Relaxed structures from a DFT study of these cases:
- MoCl5 adsorbed on a full inhibitor layer of trichloro(propyl)silane (bound by Si(nPr)Cl3 → SiC3H7* + 3 Cl*; 1.3 per nm²) on bare W(110)
- the reaction MoCl5 → MoCl4* + Cl* at a full inhibitor layer of trichloro(propyl)silane (bound by Si(nPr)Cl3 → SiC3H7* + 3 Cl*; 1.3 per nm²) on bare W(110)
- MoCl5 adsorbed on a full inhibitor layer of trichloro(propyl)silane (bound by Si(nPr)Cl3 → SiC3H7* + 3 Cl*; 1.3 per nm²), less one molecule per cell, on bare W(110)
- the reaction MoCl5 → MoCl4* + Cl* at a full inhibitor layer of trichloro(propyl)silane (bound by Si(nPr)Cl3 → SiC3H7* + 3 Cl*; 1.3 per nm²), less one molecule per cell, on bare W(110)

They can include metastable forms and reference structures, such as a clean host or a free molecule. Learned potentials proposed many of the starting structures, and made any amorphous part.

A slab (C6Cl11H14MoSi2W84, net moment 2.1 μB), relaxed in r2SCAN+rVV10 with the first 42 atoms held:
118
Lattice="12.9382 0 0 -5.9863 11.47 0 0 0 25" pbc="T T F"
W 3.862 0.273 6
W 11.586 0.819 6
W 6.373 1.365 6
W 1.159 1.912 6
W 8.883 2.458 6
W 3.669 3.004 6
W -1.545 3.55 6
W 6.179 4.096 6
W 0.965 4.643 6
W 8.69 5.189 6
W 3.476 5.735 6
W -1.738 6.281 6
W 5.986 6.827 6
W 0.772 7.374 6
W 8.497 7.92 6
W 3.283 8.466 6
W -1.931 9.012 6
W 5.793 9.558 6
W 0.579 10.104 6
W -4.635 10.651 6
W 3.09 11.197 6
W 0 0 8.235
W 7.724 0.546 8.235
W 2.51 1.092 8.235
W 10.235 1.639 8.235
W 5.021 2.185 8.235
W -0.193 2.731 8.235
W 7.531 3.277 8.235
W 2.317 3.823 8.235
W 10.042 4.37 8.235
W 4.828 4.916 8.235
W -0.386 5.462 8.235
W 7.338 6.008 8.235
W 2.124 6.554 8.235
W -3.09 7.101 8.235
W 4.635 7.647 8.235
W -0.579 8.193 8.235
W 7.145 8.739 8.235
W 1.931 9.285 8.235
W -3.283 9.832 8.235
W 4.441 10.378 8.235
W -0.772 10.924 8.235
W 11.566 0.832 10.428
W 0.763 7.378 10.413
W -1.92 9.003 10.449
W 3.853 0.251 10.482
W 6.365 1.367 10.467
W 1.169 1.916 10.484
W 8.89 2.454 10.477
W 3.665 3.004 10.502
W -1.555 3.534 10.501
W 6.197 4.095 10.451
W 0.957 4.641 10.472
W 8.69 5.179 10.475
W 3.477 5.733 10.476
W -1.742 6.269 10.478
W 5.975 6.822 10.474
W 8.497 7.93 10.481
W 3.281 8.463 10.493
W 5.786 9.541 10.485
W 0.582 10.107 10.47
W -4.634 10.657 10.462
W 3.096 11.206 10.476
W 12.882 0.044 12.577
W 4.985 2.091 12.603
W -0.244 2.712 12.612
W 7.511 3.276 12.619
W -0.361 5.531 12.632
W 7.36 6.073 12.622
W 2.056 6.526 12.604
W -3.08 7.119 12.616
W -0.579 8.154 12.621
W 1.959 9.217 12.624
W 4.489 10.395 12.614
W -0.74 10.955 12.636
W 7.718 0.55 12.662
W 2.344 3.837 12.728
W 9.942 4.328 12.735
W 4.925 4.896 12.705
W 7.169 8.771 12.683
W -3.228 9.799 12.703
W 2.459 1.089 12.759
W 10.184 1.568 12.762
W 4.632 7.579 12.778
Cl 5.863 3.367 14.548
Cl -1.096 4.163 14.528
Si 3.434 5.786 14.466
Si -4.761 10.623 14.452
Cl 9.001 5.916 14.591
Cl 3.684 9.215 14.599
Cl -1.435 9.558 14.568
Cl 2.392 2.483 14.848
Cl 7.28 0.264 15.119
Cl 10.398 1.305 15.197
H 6.724 8.304 15.574
H 1.359 7.53 15.787
C 3.387 5.629 16.341
C -4.767 10.636 16.335
H 1.291 5.114 16.461
H 6.021 10.527 16.523
H 1.314 0.213 16.64
H 3.798 4.642 16.581
C 6.785 8.516 16.652
H -3.874 10.113 16.693
Mo 8.455 1.374 16.836
H 4.085 6.367 16.754
C 1.463 7.23 16.836
C 1.988 5.806 16.947
C 6.899 10.009 16.92
Cl 8.751 3.613 17.004
H 7.65 7.972 17.04
H 5.888 8.1 17.113
H 0.483 7.328 17.305
H 2.14 7.938 17.321
H 2.029 5.511 18
H 6.89 10.186 18.001
Cl 6.555 1.292 18.136
Cl 9.786 0.182 18.213

A slab (C6Cl11H14MoSi2W84, net moment 2.2 μB), relaxed in r2SCAN+rVV10 with the first 42 atoms held:
118
Lattice="12.9382 0 0 -5.9863 11.47 0 0 0 25" pbc="T T F"
W 3.862 0.273 6
W 11.586 0.819 6
W 6.373 1.365 6
W 1.159 1.912 6
W 8.883 2.458 6
W 3.669 3.004 6
W -1.545 3.55 6
W 6.179 4.096 6
W 0.965 4.643 6
W 8.69 5.189 6
W 3.476 5.735 6
W -1.738 6.281 6
W 5.986 6.827 6
W 0.772 7.374 6
W 8.497 7.92 6
W 3.283 8.466 6
W -1.931 9.012 6
W 5.793 9.558 6
W 0.579 10.104 6
W -4.635 10.651 6
W 3.09 11.197 6
W 0 0 8.235
W 7.724 0.546 8.235
W 2.51 1.092 8.235
W 10.235 1.639 8.235
W 5.021 2.185 8.235
W -0.193 2.731 8.235
W 7.531 3.277 8.235
W 2.317 3.823 8.235
W 10.042 4.37 8.235
W 4.828 4.916 8.235
W -0.386 5.462 8.235
W 7.338 6.008 8.235
W 2.124 6.554 8.235
W -3.09 7.101 8.235
W 4.635 7.647 8.235
W -0.579 8.193 8.235
W 7.145 8.739 8.235
W 1.931 9.285 8.235
W -3.283 9.832 8.235
W 4.441 10.378 8.235
W -0.772 10.924 8.235
W 0.771 7.392 10.424
W 8.526 7.907 10.442
W 3.858 0.263 10.456
W 11.585 0.813 10.496
W 6.35 1.36 10.464
W 1.155 1.906 10.492
W 8.9 2.457 10.458
W 3.667 3.014 10.496
W -1.544 3.543 10.488
W 6.192 4.089 10.451
W 0.962 4.628 10.503
W 8.693 5.184 10.458
W 3.481 5.749 10.472
W -1.738 6.275 10.491
W 5.975 6.82 10.459
W 3.285 8.476 10.482
W -1.93 9.022 10.488
W 5.79 9.547 10.47
W 0.571 10.103 10.462
W -4.643 10.663 10.463
W 3.069 11.19 10.462
W 7.732 0.489 12.578
W 2.473 1.085 12.636
W 4.989 2.133 12.614
W 7.527 3.271 12.593
W -0.354 5.52 12.623
W 7.356 6.052 12.597
W 2.082 6.572 12.62
W -0.588 8.181 12.634
W 7.174 8.718 12.598
W -3.306 9.895 12.65
W 10.255 1.668 12.655
W -0.208 2.623 12.727
W 2.382 3.913 12.716
W 9.975 4.323 12.688
W 4.904 4.896 12.712
W -3.111 7.102 12.659
W 1.867 9.231 12.706
W 4.365 10.386 12.697
W -0.722 10.981 12.728
W 6.907 11.391 12.7
W 4.655 7.624 12.778
Cl -1.134 4.233 14.544
Si 3.521 5.917 14.504
Cl -2.248 8.537 14.528
Si 5.763 9.379 14.475
Cl 9.366 0.422 14.558
Cl 1.627 2.451 14.6
Cl 5.919 3.4 14.551
Cl 8.877 5.768 14.626
Cl -0.741 11.355 15.145
Cl 1.861 9.044 15.213
H 0.836 6.187 15.953
C 5.821 9.437 16.348
C 3.582 5.836 16.39
H 6.31 7.336 16.497
H 4.513 5.314 16.637
H 7.7 8.394 16.579
H 2.225 4.181 16.695
H 3.703 6.873 16.733
H 4.792 9.385 16.722
H 6.221 10.406 16.669
Mo 0.945 10.477 16.847
C 6.663 8.286 16.915
C 1.113 6.008 16.997
C 2.388 5.185 17.097
Cl 7.255 1.198 17.384
H 0.277 5.503 17.484
H 1.242 6.98 17.478
Cl -0.825 9.46 17.815
H 2.65 5.051 18.152
Cl 2.541 9.686 18.329
C 6.605 8.233 18.436
H 7.209 7.412 18.826
H 5.577 8.094 18.78
H 6.976 9.162 18.874

A slab (C6Cl11H14MoSi2W84, net moment 2.8 μB), relaxed in r2SCAN+rVV10 with the first 42 atoms held:
118
Lattice="12.9382 0 0 -5.9863 11.47 0 0 0 25" pbc="T T F"
W 3.862 0.273 6
W 11.586 0.819 6
W 6.373 1.365 6
W 1.159 1.912 6
W 8.883 2.458 6
W 3.669 3.004 6
W -1.545 3.55 6
W 6.179 4.096 6
W 0.965 4.643 6
W 8.69 5.189 6
W 3.476 5.735 6
W -1.738 6.281 6
W 5.986 6.827 6
W 0.772 7.374 6
W 8.497 7.92 6
W 3.283 8.466 6
W -1.931 9.012 6
W 5.793 9.558 6
W 0.579 10.104 6
W -4.635 10.651 6
W 3.09 11.197 6
W 0 0 8.235
W 7.724 0.546 8.235
W 2.51 1.092 8.235
W 10.235 1.639 8.235
W 5.021 2.185 8.235
W -0.193 2.731 8.235
W 7.531 3.277 8.235
W 2.317 3.823 8.235
W 10.042 4.37 8.235
W 4.828 4.916 8.235
W -0.386 5.462 8.235
W 7.338 6.008 8.235
W 2.124 6.554 8.235
W -3.09 7.101 8.235
W 4.635 7.647 8.235
W -0.579 8.193 8.235
W 7.145 8.739 8.235
W 1.931 9.285 8.235
W -3.283 9.832 8.235
W 4.441 10.378 8.235
W -0.772 10.924 8.235
W 11.567 0.83 10.423
W 0.76 7.384 10.411
W -1.919 9.007 10.447
W 3.854 0.246 10.474
W 6.38 1.375 10.47
W 1.17 1.913 10.485
W 8.882 2.46 10.491
W 3.661 3.002 10.489
W -1.549 3.539 10.493
W 6.196 4.091 10.465
W 0.952 4.64 10.471
W 8.688 5.165 10.475
W 3.475 5.743 10.472
W -1.742 6.272 10.467
W 5.982 6.823 10.515
W 8.502 7.925 10.477
W 3.284 8.466 10.496
W 5.787 9.531 10.495
W 0.585 10.106 10.467
W -4.633 10.654 10.463
W 3.095 11.205 10.475
W 12.901 0.029 12.573
W 4.976 2.078 12.572
W -0.245 2.712 12.621
W -0.386 5.55 12.64
W 7.315 6.085 12.619
W 2.039 6.528 12.592
W -3.102 7.075 12.574
W -0.575 8.168 12.619
W 1.962 9.231 12.619
W 4.491 10.399 12.616
W -0.731 10.959 12.626
W 7.721 0.576 12.679
W 10.232 1.553 12.695
W 7.519 3.303 12.733
W 2.339 3.848 12.711
W 9.978 4.365 12.705
W 4.849 4.85 12.692
W 7.23 8.817 12.749
W -3.223 9.798 12.71
W 2.463 1.085 12.762
W 4.617 7.531 12.893
Cl 5.648 3.319 14.54
Si 3.36 5.756 14.474
Si -4.732 10.667 14.476
Cl -0.942 4.208 14.58
Cl 3.607 9.24 14.588
Cl -1.424 9.567 14.558
Cl 6.521 7.423 14.665
Cl 2.29 2.514 14.83
Cl 8.674 4.111 14.892
Cl 10.585 1.325 15.126
Cl 7.401 0.363 15.171
H 1.271 7.419 15.809
C 3.376 5.595 16.349
Mo 8.608 1.985 16.417
C -4.671 10.659 16.355
H 3.812 4.618 16.581
H 1.303 5.028 16.573
H 1.736 0.151 16.669
H 4.076 6.347 16.734
H 6.499 9.463 16.707
H -3.952 9.89 16.663
H 6.195 11.184 16.685
C 1.428 7.161 16.862
C 1.998 5.757 17.003
C 6.907 10.428 17.025
H 2.103 7.906 17.291
H 0.466 7.249 17.37
Cl 7.092 3.186 17.703
Cl 9.265 0.545 18.095
H 2.092 5.503 18.064
C 7.007 10.468 18.544
H 7.685 9.697 18.916
H -5.555 11.436 18.883
H 6.028 10.313 19.001

A slab (C6Cl6H14Si2W84), relaxed in r2SCAN+rVV10 with the first 42 atoms held:
112
Lattice="12.9382 0 0 -5.9863 11.47 0 0 0 27.5" pbc="T T F"
W 3.862 0.273 6
W 11.586 0.819 6
W 6.373 1.365 6
W 1.159 1.912 6
W 8.883 2.458 6
W 3.669 3.004 6
W -1.545 3.55 6
W 6.179 4.096 6
W 0.965 4.643 6
W 8.69 5.189 6
W 3.476 5.735 6
W -1.738 6.281 6
W 5.986 6.827 6
W 0.772 7.374 6
W 8.497 7.92 6
W 3.283 8.466 6
W -1.931 9.012 6
W 5.793 9.558 6
W 0.579 10.104 6
W -4.635 10.651 6
W 3.09 11.197 6
W 0 0 8.235
W 7.724 0.546 8.235
W 2.51 1.092 8.235
W 10.235 1.639 8.235
W 5.021 2.185 8.235
W -0.193 2.731 8.235
W 7.531 3.277 8.235
W 2.317 3.823 8.235
W 10.042 4.37 8.235
W 4.828 4.916 8.235
W -0.386 5.462 8.235
W 7.338 6.008 8.235
W 2.124 6.554 8.235
W -3.09 7.101 8.235
W 4.635 7.647 8.235
W -0.579 8.193 8.235
W 7.145 8.739 8.235
W 1.931 9.285 8.235
W -3.283 9.832 8.235
W 4.441 10.378 8.235
W -0.772 10.924 8.235
W 11.568 0.831 10.423
W 0.761 7.377 10.418
W -1.922 9.005 10.447
W 3.855 0.251 10.486
W 6.371 1.361 10.475
W 1.17 1.915 10.498
W 8.892 2.465 10.452
W 3.669 2.999 10.505
W -1.539 3.551 10.478
W 6.199 4.095 10.459
W 0.958 4.636 10.475
W 8.686 5.177 10.454
W 3.477 5.739 10.48
W -1.742 6.277 10.469
W 5.981 6.824 10.513
W 8.494 7.928 10.487
W 3.281 8.461 10.501
W 5.78 9.537 10.509
W 0.572 10.095 10.459
W -4.632 10.657 10.469
W 3.083 11.192 10.47
W 12.852 0.057 12.598
W 7.726 0.543 12.594
W 10.182 1.588 12.599
W 5.008 2.074 12.629
W -0.275 2.726 12.634
W 2.038 6.524 12.6
W -3.101 7.064 12.579
W -0.577 8.157 12.62
W 1.949 9.243 12.636
W 4.465 10.431 12.646
W -0.709 10.955 12.642
W 7.552 3.328 12.652
W 2.336 3.845 12.736
W 9.981 4.339 12.657
W 4.877 4.839 12.687
W -0.39 5.52 12.654
W 7.346 6.067 12.654
W 7.224 8.81 12.74
W -3.223 9.797 12.708
W 2.478 1.09 12.769
W 4.613 7.543 12.893
Si 3.384 5.729 14.463
Si -4.735 10.672 14.451
Cl 5.877 3.371 14.557
Cl -1.194 4.172 14.584
Cl 3.587 9.254 14.613
Cl -1.416 9.557 14.567
Cl 6.513 7.435 14.676
Cl 2.325 2.487 14.862
H 1.219 7.328 15.774
C 3.353 5.561 16.341
C -4.769 10.697 16.331
H 1.295 4.914 16.448
H 12.428 0.505 16.514
H 6.06 10.271 16.51
H 3.815 4.596 16.573
H -4.415 9.723 16.688
H -4.042 11.443 16.669
H 4.002 6.335 16.768
C 1.328 7.034 16.823
C 1.943 5.647 16.94
C 6.778 11.004 16.893
H 0.337 7.067 17.279
H 1.953 7.784 17.317
H 1.993 5.355 17.995
C 6.76 11 18.417
H 0.483 0.29 18.816
H 7.083 10.033 18.807
H 5.76 11.202 18.803

A slab (C6Cl11H14MoSi2W84), relaxed in r2SCAN+rVV10 with the first 42 atoms held:
118
Lattice="12.9382 0 0 -5.9863 11.47 0 0 0 25" pbc="T T F"
W 3.862 0.273 6
W 11.586 0.819 6
W 6.373 1.365 6
W 1.159 1.912 6
W 8.883 2.458 6
W 3.669 3.004 6
W -1.545 3.55 6
W 6.179 4.096 6
W 0.965 4.643 6
W 8.69 5.189 6
W 3.476 5.735 6
W -1.738 6.281 6
W 5.986 6.827 6
W 0.772 7.374 6
W 8.497 7.92 6
W 3.283 8.466 6
W -1.931 9.012 6
W 5.793 9.558 6
W 0.579 10.104 6
W -4.635 10.651 6
W 3.09 11.197 6
W 0 0 8.235
W 7.724 0.546 8.235
W 2.51 1.092 8.235
W 10.235 1.639 8.235
W 5.021 2.185 8.235
W -0.193 2.731 8.235
W 7.531 3.277 8.235
W 2.317 3.823 8.235
W 10.042 4.37 8.235
W 4.828 4.916 8.235
W -0.386 5.462 8.235
W 7.338 6.008 8.235
W 2.124 6.554 8.235
W -3.09 7.101 8.235
W 4.635 7.647 8.235
W -0.579 8.193 8.235
W 7.145 8.739 8.235
W 1.931 9.285 8.235
W -3.283 9.832 8.235
W 4.441 10.378 8.235
W -0.772 10.924 8.235
W -1.73 6.278 10.448
W 0.764 7.385 10.446
W -4.626 10.632 10.446
W 3.851 0.258 10.475
W 11.595 0.808 10.462
W 6.37 1.38 10.459
W 1.17 1.909 10.486
W 8.881 2.458 10.462
W 3.669 3.031 10.511
W -1.55 3.526 10.461
W 6.187 4.11 10.469
W 0.966 4.646 10.492
W 8.701 5.158 10.455
W 3.474 5.74 10.504
W 5.974 6.817 10.49
W 8.489 7.93 10.468
W 3.268 8.466 10.47
W -1.926 9.028 10.458
W 5.789 9.553 10.481
W 0.573 10.103 10.477
W 3.09 11.201 10.464
W -3.056 7.131 12.51
W 0.041 0.017 12.649
W 7.728 0.505 12.633
W 5.026 2.107 12.62
W -0.437 5.404 12.584
W 1.931 9.317 12.628
W -0.782 10.953 12.603
W 2.479 1.08 12.664
W 10.214 1.6 12.66
W -0.234 2.749 12.719
W 7.501 3.215 12.675
W 2.365 3.856 12.719
W 10.027 4.405 12.675
W 7.41 6.001 12.674
W 2.072 6.612 12.709
W 4.575 7.677 12.673
W -0.58 8.174 12.668
W 7.137 8.686 12.706
W 4.475 10.412 12.731
W 4.991 4.882 12.789
W -3.343 9.838 12.768
Cl 9.199 2.941 14.54
Si 3.554 5.957 14.55
Si 5.994 6.861 14.524
Cl 5.853 3.253 14.626
Cl 9.268 6.001 14.567
Cl 0.144 6.685 14.586
Cl -1.536 9.701 14.56
Mo 11.802 0.717 14.691
Cl 2.754 2.335 14.735
Cl 1.443 10.73 14.726
Cl -4.676 9.314 14.816
Cl -0.374 2.962 15.154
Cl 4.51 10.246 15.173
C 6.498 6.846 16.347
H 3.559 4.404 16.39
C 3.397 5.487 16.388
H 7.588 6.934 16.351
H 2.007 7.88 16.359
H 1.245 5.404 16.565
H 6.278 5.842 16.731
Cl 12.718 0.313 16.85
H 4.234 5.925 16.933
H 6.281 8.908 16.93
C 2.092 5.836 17.104
H 4.817 7.985 17.12
C 5.902 7.933 17.244
C 1.908 7.334 17.303
H 0.926 7.565 17.72
H 2.662 7.73 17.987
H 2.103 5.34 18.08
C 6.245 7.698 18.709
H 7.327 7.657 18.854
H 5.827 6.754 19.069
H 5.856 8.503 19.334

A slab (C6Cl6H14Si2W84), relaxed in r2SCAN+rVV10 with the first 42 atoms held:
112
Lattice="12.9382 0 0 -5.9863 11.47 0 0 0 27.5" pbc="T T F"
W 3.862 0.273 6
W 11.586 0.819 6
W 6.373 1.365 6
W 1.159 1.912 6
W 8.883 2.458 6
W 3.669 3.004 6
W -1.545 3.55 6
W 6.179 4.096 6
W 0.965 4.643 6
W 8.69 5.189 6
W 3.476 5.735 6
W -1.738 6.281 6
W 5.986 6.827 6
W 0.772 7.374 6
W 8.497 7.92 6
W 3.283 8.466 6
W -1.931 9.012 6
W 5.793 9.558 6
W 0.579 10.104 6
W -4.635 10.651 6
W 3.09 11.197 6
W 0 0 8.235
W 7.724 0.546 8.235
W 2.51 1.092 8.235
W 10.235 1.639 8.235
W 5.021 2.185 8.235
W -0.193 2.731 8.235
W 7.531 3.277 8.235
W 2.317 3.823 8.235
W 10.042 4.37 8.235
W 4.828 4.916 8.235
W -0.386 5.462 8.235
W 7.338 6.008 8.235
W 2.124 6.554 8.235
W -3.09 7.101 8.235
W 4.635 7.647 8.235
W -0.579 8.193 8.235
W 7.145 8.739 8.235
W 1.931 9.285 8.235
W -3.283 9.832 8.235
W 4.441 10.378 8.235
W -0.772 10.924 8.235
W 8.714 5.16 10.448
W 0.751 7.391 10.45
W 3.26 8.458 10.444
W 3.863 0.289 10.514
W 11.59 0.812 10.454
W 6.365 1.361 10.504
W 1.174 1.927 10.484
W 8.899 2.451 10.453
W 3.672 3.025 10.507
W -1.521 3.535 10.453
W 6.201 4.083 10.465
W 0.978 4.666 10.487
W 3.479 5.744 10.482
W -1.741 6.278 10.462
W 5.985 6.825 10.465
W 8.489 7.913 10.486
W -1.946 9.041 10.466
W 5.785 9.543 10.488
W 0.569 10.117 10.471
W -4.645 10.64 10.465
W 3.089 11.194 10.471
W 7.781 0.559 12.637
W 2.438 1.083 12.615
W 10.243 1.637 12.615
W -0.185 2.741 12.602
W 10.027 4.332 12.635
W -0.412 5.381 12.625
W -3.058 7.151 12.611
W -0.579 8.144 12.587
W 1.945 9.322 12.613
W 4.471 10.406 12.628
W 6.942 11.462 12.615
W 7.516 3.234 12.655
W 2.375 3.879 12.745
W 4.911 4.947 12.652
W 7.383 5.96 12.659
W 2.082 6.599 12.717
W 4.539 7.725 12.695
W 7.112 8.747 12.69
W -3.325 9.767 12.695
W -0.778 10.89 12.747
W 5.036 2.207 12.765
Si 3.583 5.891 14.549
Si 5.98 6.816 14.495
Cl 3.091 2.303 14.625
Cl 9.216 5.743 14.55
Cl 0.185 6.812 14.563
Cl 1.145 10.671 14.604
Cl 6.483 2.648 14.821
Cl -2.199 10.417 14.785
C 6.457 7.123 16.3
H 7.539 7.299 16.299
H 3.626 4.401 16.437
C 3.422 5.477 16.402
H 2.045 7.867 16.409
H 6.025 9.23 16.356
H 1.265 5.402 16.53
H 4.651 8.234 16.75
H 4.246 5.956 16.937
H 6.297 6.214 16.888
C 5.731 8.329 16.904
C 2.103 5.807 17.102
C 1.927 7.3 17.337
H 0.942 7.531 17.747
H 2.677 7.669 18.042
H 2.087 5.287 18.066
C 6.026 8.495 18.388
H 7.098 8.61 18.566
H 5.522 9.372 18.796
H 5.691 7.62 18.953

A slab (C3Cl8H7MoSiW84, net moment 0.9 μB), relaxed in r2SCAN+rVV10 with the first 42 atoms held:
104
Lattice="12.9382 0 0 -5.9863 11.47 0 0 0 25" pbc="T T F"
W 3.862 0.273 6
W 11.586 0.819 6
W 6.373 1.365 6
W 1.159 1.912 6
W 8.883 2.458 6
W 3.669 3.004 6
W -1.545 3.55 6
W 6.179 4.096 6
W 0.965 4.643 6
W 8.69 5.189 6
W 3.476 5.735 6
W -1.738 6.281 6
W 5.986 6.827 6
W 0.772 7.374 6
W 8.497 7.92 6
W 3.283 8.466 6
W -1.931 9.012 6
W 5.793 9.558 6
W 0.579 10.104 6
W -4.635 10.651 6
W 3.09 11.197 6
W 0 0 8.235
W 7.724 0.546 8.235
W 2.51 1.092 8.235
W 10.235 1.639 8.235
W 5.021 2.185 8.235
W -0.193 2.731 8.235
W 7.531 3.277 8.235
W 2.317 3.823 8.235
W 10.042 4.37 8.235
W 4.828 4.916 8.235
W -0.386 5.462 8.235
W 7.338 6.008 8.235
W 2.124 6.554 8.235
W -3.09 7.101 8.235
W 4.635 7.647 8.235
W -0.579 8.193 8.235
W 7.145 8.739 8.235
W 1.931 9.285 8.235
W -3.283 9.832 8.235
W 4.441 10.378 8.235
W -0.772 10.924 8.235
W 8.889 2.472 10.44
W 0.75 7.382 10.44
W 3.844 0.265 10.481
W 11.574 0.834 10.451
W 6.373 1.369 10.471
W 1.161 1.912 10.497
W 3.674 3.001 10.509
W -1.543 3.56 10.477
W 6.19 4.09 10.461
W 0.97 4.639 10.493
W 8.692 5.193 10.473
W 3.479 5.735 10.464
W -1.741 6.293 10.456
W 5.992 6.832 10.491
W 8.508 7.941 10.477
W 3.298 8.466 10.456
W -1.926 9.02 10.469
W 5.795 9.569 10.492
W 0.58 10.107 10.459
W -4.633 10.656 10.489
W 3.091 11.198 10.469
W 7.746 0.585 12.577
W 10.251 1.691 12.627
W 5.018 2.094 12.641
W -0.213 2.728 12.633
W 7.545 3.304 12.647
W 10.018 4.365 12.613
W 7.377 6.056 12.606
W 2.099 6.608 12.589
W -3.073 7.088 12.622
W -0.566 8.118 12.606
W 1.955 9.325 12.644
W 4.366 10.332 12.623
W -0.719 10.95 12.624
W 0.007 0.045 12.697
W 2.329 3.898 12.718
W 4.897 4.892 12.707
W -0.359 5.505 12.681
W 4.628 7.63 12.706
W 7.143 8.753 12.75
W -3.247 9.793 12.716
W 2.503 1.064 12.796
Cl 11.054 0.217 14.541
Si 3.477 5.886 14.462
Cl 0.25 9.472 14.539
Cl 5.889 3.378 14.574
Cl 0.456 3.977 14.614
Mo -4.843 10.778 14.943
Cl -2.939 9.381 15.118
Cl 2.619 1.252 15.223
Cl 6.834 8.672 15.183
H 3.426 8.582 15.76
C 3.376 5.822 16.342
H 1.576 7.014 16.458
H 2.933 4.851 16.591
H 4.395 5.818 16.746
C 3.256 8.322 16.811
C 2.559 6.975 16.941
Cl -5.679 11.379 17.049
H 4.229 8.312 17.308
H 2.66 9.122 17.255
H 2.374 6.758 17.998

A slab (C3Cl8H7MoSiW84, net moment 0.7 μB), relaxed in r2SCAN+rVV10 with the first 42 atoms held:
104
Lattice="12.9382 0 0 -5.9863 11.47 0 0 0 25" pbc="T T F"
W 3.862 0.273 6
W 11.586 0.819 6
W 6.373 1.365 6
W 1.159 1.912 6
W 8.883 2.458 6
W 3.669 3.004 6
W -1.545 3.55 6
W 6.179 4.096 6
W 0.965 4.643 6
W 8.69 5.189 6
W 3.476 5.735 6
W -1.738 6.281 6
W 5.986 6.827 6
W 0.772 7.374 6
W 8.497 7.92 6
W 3.283 8.466 6
W -1.931 9.012 6
W 5.793 9.558 6
W 0.579 10.104 6
W -4.635 10.651 6
W 3.09 11.197 6
W 0 0 8.235
W 7.724 0.546 8.235
W 2.51 1.092 8.235
W 10.235 1.639 8.235
W 5.021 2.185 8.235
W -0.193 2.731 8.235
W 7.531 3.277 8.235
W 2.317 3.823 8.235
W 10.042 4.37 8.235
W 4.828 4.916 8.235
W -0.386 5.462 8.235
W 7.338 6.008 8.235
W 2.124 6.554 8.235
W -3.09 7.101 8.235
W 4.635 7.647 8.235
W -0.579 8.193 8.235
W 7.145 8.739 8.235
W 1.931 9.285 8.235
W -3.283 9.832 8.235
W 4.441 10.378 8.235
W -0.772 10.924 8.235
W 8.885 2.462 10.438
W 0.757 7.377 10.426
W -4.622 10.644 10.435
W 3.878 0.287 10.479
W 11.594 0.825 10.463
W 6.373 1.373 10.475
W 1.156 1.916 10.503
W 3.672 3.019 10.525
W -1.55 3.528 10.481
W 6.185 4.086 10.463
W 0.951 4.623 10.495
W 8.699 5.194 10.452
W 3.472 5.735 10.487
W -1.734 6.281 10.47
W 5.987 6.833 10.49
W 8.499 7.918 10.466
W 3.277 8.464 10.477
W -1.93 9.013 10.483
W 5.798 9.546 10.474
W 0.58 10.11 10.487
W 3.083 11.213 10.457
W 7.723 0.505 12.647
W 2.488 1.058 12.61
W 7.538 3.354 12.557
W 10.027 4.385 12.617
W -0.41 5.431 12.613
W 7.372 6.091 12.634
W 2.042 6.583 12.621
W -3.1 7.064 12.619
W -0.556 8.142 12.648
W 1.939 9.278 12.617
W -3.248 9.832 12.606
W 4.445 10.389 12.579
W 10.182 1.658 12.668
W 5.014 2.149 12.732
W 4.912 4.962 12.693
W 7.161 8.71 12.67
W -0.711 10.98 12.658
W -5.936 11.443 12.653
W -0.274 2.657 12.839
W 2.302 3.886 12.759
W 4.616 7.613 12.788
Si 3.437 5.83 14.479
Cl -1.544 9.594 14.546
Cl 3.095 2.255 14.63
Cl 6.049 3.517 14.558
Mo 11.366 0.369 14.815
Cl 4.086 9.515 14.847
Cl 7.321 10.197 14.841
Cl 9.024 1.284 14.88
Cl -0.365 2.486 15.274
H 1.395 7.615 15.804
C 3.394 5.691 16.356
H 1.291 5.198 16.48
H 3.797 4.702 16.601
H 4.099 6.426 16.762
C 1.493 7.313 16.852
C 1.998 5.881 16.964
Cl 11.266 0.133 17.18
H 0.515 7.424 17.322
H 2.182 8.01 17.336
H 2.037 5.587 18.017
